Relaxed crystal structures

Cs2TlVO4 (Imm2), relaxed in r2SCAN:
{"group": "Imm2", "cell": {"a": 6.171, "b": 8.711, "c": 6.759}, "sites": [["Cs", "4d", 0, 0.2455, 0], ["Tl", "2a", 0, 0, 0.468], ["V", "2b", 0, 0.5, 0.566], ["O", "4c", 0.2706, 0, 0.2147], ["O", "4d", 0, 0.3379, 0.4258]]}

CsTlO2 (R-3m), relaxed in r2SCAN:
{"group": "R-3m", "cell": {"a": 3.552, "c": 20.114}, "sites": [["Cs", "3a", 0, 0, 0], ["Tl", "3b", 0, 0, 0.5], ["O", "6c", 0, 0, 0.2237]]}

CsTlF4 (P4/mmm), relaxed in r2SCAN:
{"group": "P4/mmm", "cell": {"a": 4.376, "c": 6.772}, "sites": [["Cs", "1d", 0.5, 0.5, 0.5], ["Tl", "1a", 0, 0, 0], ["F", "2f", 0, 0.5, 0], ["F", "2g", 0, 0, 0.3079]]}

CsTl(IO3)2 (R3m), relaxed in r2SCAN:
{"group": "R3m", "cell": {"a": 6.468, "c": 16.251}, "sites": [["Cs", "3a", 0, 0, 0], ["Tl", "3a", 0, 0, 0.4854], ["I", "3a", 0, 0, 0.2403], ["I", "3a", 0, 0, 0.7454], ["O", "9b", 0.8569, 0.1431, 0.1882], ["O", "9b", 0.8558, 0.1442, 0.6938]]}

CsTl(NO3)2 (Pmm2), relaxed in r2SCAN:
{"group": "Pmm2", "cell": {"a": 5.471, "b": 5.945, "c": 5.097}, "sites": [["Cs", "1b", 0, 0.5, 0.635], ["Tl", "1c", 0.5, 0, 0.3931], ["N", "1a", 0, 0, 0.0277], ["N", "1d", 0.5, 0.5, 0.0598], ["O", "1a", 0, 0, 0.7822], ["O", "2g", 0, 0.1824, 0.152], ["O", "1d", 0.5, 0.5, 0.3071], ["O", "2h", 0.5, 0.3171, 0.9376]]}

CsTl(NO3)2 (P-6m2), relaxed in r2SCAN:
{"group": "P-6m2", "cell": {"a": 5.976, "c": 5.872}, "sites": [["Cs", "1c", "1/3", "2/3", 0], ["Tl", "1f", "2/3", "1/3", 0.5], ["N", "1a", 0, 0, 0], ["N", "1b", 0, 0, 0.5], ["O", "3j", 0.8787, 0.1213, 0], ["O", "3k", 0.1214, 0.8786, 0.5]]}

CsTlI2F4 (R-3m), relaxed in r2SCAN:
{"group": "R-3m", "cell": {"a": 5.783, "c": 20.688}, "sites": [["Cs", "3a", 0, 0, 0], ["Tl", "3b", 0, 0, 0.5], ["I", "6c", 0, 0, 0.245], ["F", "6c", 0, 0, 0.1443], ["F", "6c", 0, 0, 0.3463]]}

CsTl(NO3)2 (R3m), relaxed in r2SCAN:
{"group": "R3m", "cell": {"a": 5.782, "c": 19.407}, "sites": [["Cs", "3a", 0, 0, 0], ["Tl", "3a", 0, 0, 0.5012], ["N", "3a", 0, 0, 0.2133], ["N", "3a", 0, 0, 0.7295], ["O", "9b", 0.8747, 0.1253, 0.2129], ["O", "9b", 0.8747, 0.1253, 0.7289]]}

CsTlCO3 (P3m1), relaxed in r2SCAN:
{"group": "P3m1", "cell": {"a": 5.666, "c": 4.594}, "sites": [["Cs", "1c", "2/3", "1/3", 0.5], ["Tl", "1b", "1/3", "2/3", 0.078], ["C", "1a", 0, 0, -0.0151], ["O", "3d", 0.8684, 0.1316, -0.0146]]}
